Relaxed structures from a DFT study of interstitial H in amorphous In-Ga-Sn oxide (In:Ga:Sn = 4:1:1)

They can include metastable forms and reference structures, such as a clean host or a free molecule. Learned potentials proposed many of the starting structures, and made any amorphous part.

A periodic cell (Ga10HIn40O95Sn10, charge -1), relaxed in r2SCAN:
156
Lattice="12.7366 0 0 0 12.7366 0 0 0 12.7366" pbc="T T T"
In 1.138 8.185 0.018
O 3.292 4.994 0.224
O 11.751 8.382 0.224
O 12.485 0.269 0.291
O 10.178 11.395 0.533
In 0.504 5.055 0.74
O 9.538 1.596 0.828
O 12.212 3.144 0.772
In 3.397 0.871 0.898
O 11.123 5.736 0.947
In 10.159 3.673 1.015
In 0.96 11.417 0.979
O 6.588 12.263 1.004
O 4.518 2.579 1.056
Ga 10.843 0.321 1.175
O 5.583 7.114 1.333
In 7.468 8.144 1.375
O 2.08 9.595 1.352
O 8.138 4.471 1.543
In 6.537 2.821 1.741
O 4.676 10.032 1.748
O 9.529 8.331 1.763
O 0.739 6.951 1.909
In 3.331 3.97 2.197
In 11.387 7.417 2.255
In 10.192 10.194 2.302
O 12.264 10.756 2.307
O 2.063 1.199 2.527
O 1.255 4.168 2.465
In 0.288 2.256 2.632
O 4.599 0.172 2.686
O 5.406 4.415 2.749
Sn 5.988 11.324 2.662
O 11.566 0.817 2.841
O 7.225 9.669 2.851
O 10.409 3.775 3.101
O 3.279 5.967 3.091
Ga 3.345 9.82 3.053
Sn 5.266 6.334 3.223
In 8.743 5.157 3.429
O 7.284 6.814 3.406
O 2.277 11.346 3.389
Ga 1.765 6.893 3.457
O 9.709 11.553 3.682
O 6.739 2.501 3.766
O 10.461 6.333 3.886
O 2.164 8.634 3.939
O 11.575 8.787 3.949
In 0.574 10.015 3.941
Sn 3.15 0.356 4.018
O 7.111 12.111 4.093
O 3.663 2.85 4.231
In 11.869 4.692 4.247
O 4.764 10.449 4.265
O 4.83 7.814 4.517
In 6.813 8.594 4.624
In 11.251 12.509 4.647
O 0.323 2.967 4.704
Ga 5.384 3.49 4.675
O 0.532 6.258 4.743
In 6.775 1.025 5.189
O 5.38 5.261 5.281
In 8.535 11.103 5.347
O 0.185 11.489 5.33
O 8.182 4.707 5.363
O 8.784 8.928 5.442
In 10.492 7.736 5.451
O 2.054 0.951 5.558
O 4.668 0.099 5.693
In 2.241 3.195 5.737
O 10.541 1.337 5.763
O 11.199 4.437 6.196
O 6.759 10.13 6.212
O 5.795 2.471 6.339
Ga 6.921 5.635 6.295
Sn 4.84 10.79 6.257
O 2.551 5.326 6.364
O 2.784 10.814 6.403
O 10.375 11.299 6.356
In 4.181 7.142 6.461
In 12.01 2.52 6.647
O 7.893 0.07 6.666
O 6.507 7.391 6.651
Ga 9.472 4.513 6.794
Sn 0.853 6.448 6.777
O 9.256 6.545 6.812
O 2.132 7.968 6.845
Sn 1.376 12.21 6.791
O 8.652 2.804 7.078
O 11.832 7.333 7.106
Ga 9.43 1.115 7.215
O 0.982 3.34 7.458
In 7.912 8.74 7.524
O 4.421 9.13 7.491
O 12.734 0.625 7.644
Sn 4.542 1.032 7.56
O 3.492 2.759 7.619
Ga 2.431 9.525 7.768
O 6.831 4.934 8.014
In 11.27 10.468 7.951
O 0.7 10.569 8.027
O 9.959 8.898 8.137
O 5.291 11.693 8.072
O 2.744 0.243 8.252
In 7.08 2.956 8.381
In 2.911 4.734 8.434
O 4.286 6.259 8.384
O 10.879 2.292 8.453
Sn 10.22 6.918 8.567
O 9.421 0.004 8.721
O 9.916 4.902 8.659
O 1.109 5.946 8.723
O 6.064 1.262 8.853
In 1.679 1.979 8.89
In 7.355 12.197 8.866
O 7.29 10.006 9.226
O 8.143 7.28 9.288
In 6.104 6.34 9.362
In 11.344 0.503 9.485
In 4.978 9.915 9.479
O 2.819 10.054 9.527
O 11.605 11.177 9.93
Sn 10.296 3.477 10.042
O 8.344 2.824 10.075
O 2.312 3.645 10.063
In 1.199 11.289 10.13
Ga 0.17 5.546 10.244
O 11.366 6.684 10.192
O 0.694 0.664 10.262
O 5.773 8.115 10.477
O 12.261 3.842 10.567
H 4.875 2.523 10.736
Sn 7.787 8.61 10.838
O 7.645 12.412 10.994
O 10.692 1.692 11.114
O 9.771 8.812 11.069
O 5.773 5.365 11.224
O 5.113 10.905 11.327
In 8.485 1.428 11.724
In 3.709 3.361 11.692
O 9.665 4.559 11.736
O 0.85 6.219 11.819
O 0.584 10.231 11.829
In 11.143 10.177 11.825
In 0.163 2.001 11.878
O 3.157 8.161 12.013
In 10.339 6.923 12.08
In 7.595 4.812 12.155
Ga 6.707 11.365 12.191
O 8.127 6.96 12.267
In 4.473 6.632 12.363
O 2.127 2.245 12.55
O 7.077 2.778 12.513
O 7.354 9.637 12.503
In 3.706 10.087 12.649
O 2.706 11.963 12.644

A periodic cell (Ga10HIn40O95Sn10, charge -1), relaxed in HSE06:
156
Lattice="12.7366 0 0 0 12.7366 0 0 0 12.7366" pbc="T T T"
In 1.134 8.174 0.028
O 3.337 4.977 0.201
O 11.75 8.393 0.219
O 12.499 0.281 0.295
O 10.211 11.404 0.521
O 9.546 1.601 0.807
O 12.199 3.14 0.771
In 0.445 5.06 0.752
In 3.373 0.873 0.921
O 11.098 5.757 0.94
In 0.94 11.399 0.945
In 10.148 3.673 1.021
O 6.559 12.21 1.022
O 4.501 2.564 1.075
Ga 10.857 0.341 1.161
O 5.61 7.113 1.346
O 2.042 9.589 1.335
In 7.478 8.162 1.368
O 8.146 4.485 1.56
In 6.514 2.853 1.735
O 9.528 8.369 1.789
O 4.641 10.009 1.78
O 0.708 6.94 1.92
In 3.342 3.999 2.181
In 11.367 7.424 2.26
In 10.216 10.221 2.283
O 12.271 10.76 2.305
O 1.277 4.15 2.413
O 2.038 1.165 2.538
In 0.292 2.26 2.633
O 4.577 0.143 2.706
O 5.401 4.434 2.734
Sn 5.963 11.293 2.677
O 11.562 0.825 2.839
O 7.179 9.635 2.862
O 10.416 3.804 3.094
O 3.287 6 3.058
Ga 3.338 9.805 3.095
Sn 5.274 6.339 3.235
In 8.745 5.162 3.445
O 7.283 6.803 3.431
O 2.268 11.315 3.422
Ga 1.753 6.882 3.454
O 6.704 2.488 3.743
O 9.724 11.523 3.704
O 10.459 6.339 3.893
O 2.137 8.625 3.932
In 0.559 10.015 3.938
Sn 3.125 0.315 4.012
O 11.59 8.771 3.96
O 7.109 12.083 4.079
O 3.643 2.892 4.219
In 11.853 4.694 4.273
O 4.75 10.442 4.292
O 4.844 7.795 4.549
In 6.827 8.573 4.642
In 11.244 12.517 4.646
O 0.319 2.981 4.69
Ga 5.368 3.48 4.671
O 0.545 6.231 4.753
In 6.747 1 5.147
O 5.391 5.247 5.271
O 0.172 11.491 5.325
O 8.193 4.711 5.375
In 8.531 11.097 5.351
O 2.06 0.94 5.541
In 10.495 7.733 5.456
O 8.79 8.926 5.463
O 4.667 0.082 5.701
In 2.234 3.198 5.722
O 10.555 1.337 5.768
O 11.193 4.415 6.203
O 6.758 10.116 6.209
O 5.791 2.446 6.303
Ga 6.912 5.615 6.301
Sn 4.848 10.791 6.275
O 2.542 5.325 6.375
O 2.788 10.822 6.419
O 10.354 11.328 6.383
In 4.196 7.157 6.489
O 7.883 0.075 6.625
In 12.009 2.516 6.657
O 6.526 7.376 6.672
Ga 9.476 4.513 6.81
Sn 0.871 6.454 6.782
O 9.283 6.536 6.817
Sn 1.375 12.21 6.777
O 2.146 7.965 6.87
O 8.662 2.807 7.101
O 11.844 7.308 7.095
Ga 9.405 1.104 7.18
O 0.991 3.307 7.439
Sn 4.546 1.061 7.524
In 7.923 8.743 7.533
O 4.422 9.141 7.499
O 0.004 0.613 7.634
O 3.501 2.773 7.579
Ga 2.433 9.536 7.77
In 11.271 10.465 7.937
O 6.828 4.92 8.025
O 0.69 10.571 8.016
O 9.984 8.885 8.12
O 5.308 11.684 8.083
O 2.761 0.265 8.213
In 7.107 2.954 8.407
In 2.914 4.721 8.42
O 4.301 6.232 8.377
O 10.914 2.311 8.47
Sn 10.228 6.914 8.561
O 9.382 0.059 8.721
O 9.92 4.905 8.676
O 1.107 5.922 8.721
O 6.059 1.274 8.817
In 1.683 1.961 8.871
In 7.345 12.209 8.876
O 7.328 10.024 9.22
O 8.164 7.29 9.283
In 6.115 6.348 9.355
In 11.328 0.514 9.468
In 4.974 9.934 9.482
O 2.808 10.077 9.519
O 11.578 11.193 9.903
O 2.337 3.605 10.029
O 8.366 2.817 10.082
Sn 10.31 3.477 10.051
In 1.167 11.286 10.101
O 0.689 0.657 10.243
Ga 0.168 5.559 10.25
O 11.363 6.692 10.188
O 5.803 8.144 10.416
O 12.261 3.862 10.59
H 4.934 2.605 10.753
Sn 7.798 8.621 10.82
O 7.608 12.442 11.008
O 10.707 1.692 11.106
O 9.774 8.829 11.062
O 5.831 5.435 11.24
O 5.099 10.876 11.345
In 8.476 1.447 11.724
In 3.691 3.338 11.684
O 9.663 4.539 11.746
O 0.84 6.214 11.839
O 0.563 10.241 11.797
In 11.14 10.184 11.804
In 0.161 1.998 11.87
O 3.172 8.146 12.049
In 10.349 6.948 12.071
In 7.616 4.84 12.18
Ga 6.692 11.359 12.192
O 8.161 6.982 12.271
In 4.486 6.621 12.396
O 2.129 2.215 12.519
O 7.095 2.808 12.531
O 7.36 9.634 12.483
In 3.695 10.077 12.679
O 2.716 11.951 12.695

A periodic cell (Ga10HIn40O95Sn10, charge -1), relaxed in r2SCAN:
156
Lattice="12.7366 0 0 0 12.7366 0 0 0 12.7366" pbc="T T T"
In 1.11 8.207 0.005
O 11.718 8.361 0.188
O 12.583 0.303 0.39
O 10.163 11.424 0.488
In 3.377 1.001 0.752
O 12.271 3.139 0.784
O 2.551 4.87 0.759
O 9.645 1.555 0.865
O 4.458 2.77 0.858
In 0.353 5.113 0.878
In 10.184 3.634 1.032
O 11.033 5.769 1.02
In 0.997 11.411 0.999
O 6.649 12.237 0.961
H 2.846 5.739 1.078
Ga 10.923 0.262 1.23
O 5.477 7.128 1.231
In 7.402 8.086 1.339
O 2.091 9.599 1.339
O 8.146 4.438 1.483
In 6.453 2.931 1.694
O 9.466 8.346 1.705
O 4.65 10.111 1.698
O 0.697 7.05 1.946
O 12.193 10.646 2.169
In 11.339 7.492 2.264
In 10.065 10.225 2.277
O 2.177 1.654 2.489
O 4.587 0.31 2.554
In 3.063 3.8 2.561
Sn 5.961 11.373 2.618
O 5.204 4.398 2.721
In 0.142 2.293 2.756
O 0.878 4.311 2.803
O 7.201 9.69 2.797
O 11.632 0.702 2.92
Ga 3.267 9.936 2.97
O 10.49 3.727 3.105
O 3.164 5.998 3.128
Sn 5.18 6.346 3.126
O 2.18 11.542 3.166
O 7.24 6.771 3.303
In 8.8 5.127 3.36
Ga 1.697 7.008 3.52
O 6.714 2.582 3.706
O 9.709 11.591 3.686
Sn 3.174 0.46 3.94
O 10.473 6.327 3.875
O 2.12 8.771 3.94
In 0.475 10.07 3.877
O 11.495 8.831 3.96
O 7.083 12.161 4.047
O 4.638 10.617 4.183
In 11.929 4.716 4.297
O 3.644 2.84 4.379
O 4.825 7.886 4.401
In 6.856 8.569 4.545
Ga 5.38 3.524 4.696
O 0.471 6.416 4.817
In 11.2 12.53 4.793
O 0.28 2.888 4.869
In 6.855 1.107 5.132
O 5.366 5.327 5.191
O 8.241 4.671 5.275
In 8.495 11.128 5.318
O 0.17 11.467 5.328
O 8.792 8.93 5.407
O 2.016 0.917 5.479
In 10.509 7.716 5.461
O 4.662 0.164 5.625
O 10.418 1.402 5.795
In 2.173 3.108 5.892
Ga 6.971 5.664 6.113
O 6.729 10.148 6.111
O 11.179 4.425 6.244
Sn 4.841 10.882 6.189
O 5.801 2.488 6.259
O 2.442 5.245 6.367
In 4.261 7.248 6.369
O 2.789 10.848 6.374
O 10.32 11.268 6.36
O 6.557 7.428 6.508
O 7.867 0.09 6.642
In 11.981 2.493 6.725
Ga 9.424 4.489 6.835
Sn 0.869 6.48 6.826
O 9.284 6.522 6.796
O 2.199 7.96 6.832
Sn 1.377 12.233 6.783
O 11.848 7.357 7.164
Ga 9.337 1.194 7.279
O 8.541 2.858 7.272
O 4.463 9.2 7.431
O 12.546 0.436 7.546
Sn 4.64 1.133 7.485
In 7.926 8.777 7.465
O 3.555 2.827 7.588
O 0.974 3.167 7.661
Ga 2.456 9.547 7.721
O 6.933 4.963 7.775
In 11.305 10.461 7.911
O 0.729 10.533 8.014
O 5.332 11.78 8.016
O 9.961 8.907 8.118
O 2.788 0.322 8.17
O 4.364 6.35 8.254
In 3.026 4.814 8.389
O 10.864 2.275 8.484
Sn 10.226 6.918 8.557
O 9.386 0.026 8.74
O 9.903 4.901 8.73
In 7.1 3.183 8.8
O 1.183 5.948 8.772
O 6.076 1.386 8.88
In 7.327 12.262 8.864
In 1.903 2.007 9.1
In 6.213 6.28 9.181
O 8.149 7.308 9.207
O 7.22 9.962 9.206
In 11.368 0.466 9.449
In 4.994 9.932 9.417
O 2.855 10.068 9.484
O 11.605 11.14 9.917
O 2.811 3.661 10.05
Sn 10.435 3.459 10.077
In 1.191 11.244 10.108
O 0.739 0.621 10.217
O 11.372 6.715 10.194
O 8.536 2.729 10.252
Ga 0.182 5.62 10.276
O 6.33 4.597 10.403
O 12.411 3.852 10.532
O 5.76 7.943 10.489
Sn 7.774 8.548 10.809
O 7.668 12.355 10.986
O 10.861 1.654 11.139
O 9.738 8.789 11.073
O 5.124 10.881 11.274
In 8.576 1.287 11.818
O 9.825 4.55 11.759
O 0.583 10.234 11.831
In 11.134 10.15 11.818
In 0.195 1.974 11.885
In 3.68 3.882 11.906
In 7.716 4.609 11.95
O 0.815 6.232 11.882
In 4.577 6.742 12.01
O 3.112 8.214 11.973
In 10.306 6.899 12.082
O 2.232 2.278 12.233
O 8.066 6.851 12.175
Ga 6.709 11.311 12.165
O 7.11 2.641 12.531
O 7.296 9.562 12.465
In 3.689 10.117 12.599
O 2.717 12.007 12.626

A periodic cell (Ga10HIn40O95Sn10, charge -1), relaxed in HSE06:
156
Lattice="12.7366 0 0 0 12.7366 0 0 0 12.7366" pbc="T T T"
In 1.099 8.213 0.016
O 11.711 8.388 0.192
O 12.604 0.326 0.41
O 10.203 11.432 0.48
In 3.354 1.02 0.763
O 9.652 1.565 0.827
O 4.451 2.766 0.838
O 12.267 3.149 0.785
O 2.522 4.86 0.767
In 0.332 5.121 0.885
In 10.183 3.639 1.033
O 11.022 5.793 1.002
In 0.983 11.409 0.985
O 6.624 12.192 0.971
H 2.827 5.724 1.078
Ga 10.932 0.287 1.212
O 5.5 7.121 1.234
In 7.406 8.102 1.346
O 2.06 9.608 1.334
O 8.155 4.45 1.502
In 6.43 2.97 1.683
O 9.464 8.381 1.74
O 4.615 10.102 1.715
O 0.673 7.051 1.953
O 12.204 10.67 2.195
In 11.322 7.492 2.27
In 10.107 10.248 2.259
O 2.169 1.661 2.498
O 4.566 0.293 2.566
In 3.044 3.825 2.577
Sn 5.935 11.348 2.626
O 5.181 4.413 2.701
In 0.139 2.298 2.757
O 0.864 4.312 2.804
O 7.144 9.659 2.809
O 11.602 0.73 2.916
Ga 3.244 9.947 2.982
O 10.5 3.756 3.094
O 3.164 6.023 3.105
Sn 5.183 6.349 3.128
O 2.169 11.541 3.181
O 7.236 6.767 3.312
In 8.809 5.133 3.371
Ga 1.686 7.01 3.517
O 6.678 2.565 3.676
O 9.71 11.565 3.695
Sn 3.155 0.449 3.929
O 10.479 6.329 3.882
O 2.1 8.775 3.932
In 0.466 10.072 3.891
O 11.516 8.812 3.97
O 7.078 12.13 4.031
O 4.622 10.608 4.199
In 11.935 4.714 4.308
O 3.625 2.866 4.373
O 4.838 7.858 4.433
In 6.862 8.55 4.558
Ga 5.369 3.512 4.685
O 0.49 6.4 4.829
In 11.191 12.527 4.781
O 0.285 2.886 4.871
In 6.828 1.079 5.086
O 5.382 5.308 5.172
O 8.255 4.68 5.279
In 8.492 11.118 5.318
O 0.171 11.489 5.316
O 8.79 8.92 5.425
O 2.032 0.91 5.474
In 10.509 7.713 5.464
O 4.663 0.15 5.631
O 10.446 1.389 5.805
In 2.17 3.101 5.896
Ga 6.962 5.64 6.117
O 6.726 10.138 6.11
O 5.803 2.46 6.218
O 11.185 4.404 6.239
Sn 4.846 10.885 6.195
O 2.414 5.224 6.39
In 4.288 7.272 6.401
O 2.793 10.855 6.391
O 10.322 11.257 6.351
O 6.573 7.413 6.521
O 7.873 0.101 6.595
In 11.99 2.487 6.731
Ga 9.44 4.487 6.837
Sn 0.884 6.485 6.834
O 9.306 6.511 6.801
Sn 1.382 12.237 6.774
O 2.218 7.953 6.855
O 11.855 7.33 7.157
Ga 9.326 1.197 7.254
O 8.556 2.868 7.285
O 4.468 9.215 7.442
Sn 4.652 1.151 7.46
In 7.93 8.772 7.474
O 12.561 0.422 7.551
O 3.572 2.834 7.557
O 0.988 3.121 7.666
Ga 2.453 9.554 7.723
O 6.917 4.946 7.779
In 11.294 10.465 7.905
O 0.718 10.527 8.003
O 5.355 11.779 8.019
O 2.812 0.334 8.141
O 9.973 8.895 8.108
O 4.377 6.321 8.247
In 3.026 4.8 8.387
O 10.881 2.278 8.486
Sn 10.231 6.911 8.55
O 9.373 0.033 8.717
O 9.919 4.9 8.739
O 6.091 1.401 8.842
In 7.134 3.188 8.821
O 1.183 5.935 8.776
In 7.327 12.282 8.865
In 1.927 1.983 9.098
In 6.223 6.269 9.183
O 8.156 7.311 9.205
O 7.217 9.951 9.213
In 11.368 0.475 9.434
In 4.994 9.958 9.415
O 2.85 10.087 9.476
O 11.589 11.15 9.897
O 2.869 3.618 10.029
Sn 10.447 3.452 10.08
In 1.167 11.236 10.084
O 0.758 0.607 10.209
O 8.569 2.683 10.237
O 11.362 6.727 10.19
Ga 0.173 5.638 10.28
O 6.408 4.613 10.407
O 12.404 3.876 10.54
O 5.773 7.917 10.494
Sn 7.772 8.539 10.805
O 7.636 12.375 10.992
O 10.904 1.653 11.122
O 9.729 8.804 11.075
O 5.112 10.852 11.284
In 8.542 1.306 11.821
O 9.822 4.521 11.763
O 0.568 10.249 11.813
In 11.13 10.156 11.796
In 0.195 1.977 11.883
In 3.651 3.889 11.914
O 0.791 6.248 11.895
In 7.736 4.648 11.982
In 4.569 6.748 12.019
O 3.109 8.22 12.002
In 10.319 6.926 12.075
O 2.218 2.282 12.229
O 8.1 6.863 12.184
Ga 6.699 11.298 12.163
O 7.122 2.682 12.543
O 7.298 9.552 12.452
In 3.674 10.122 12.618
O 2.727 12.011 12.674
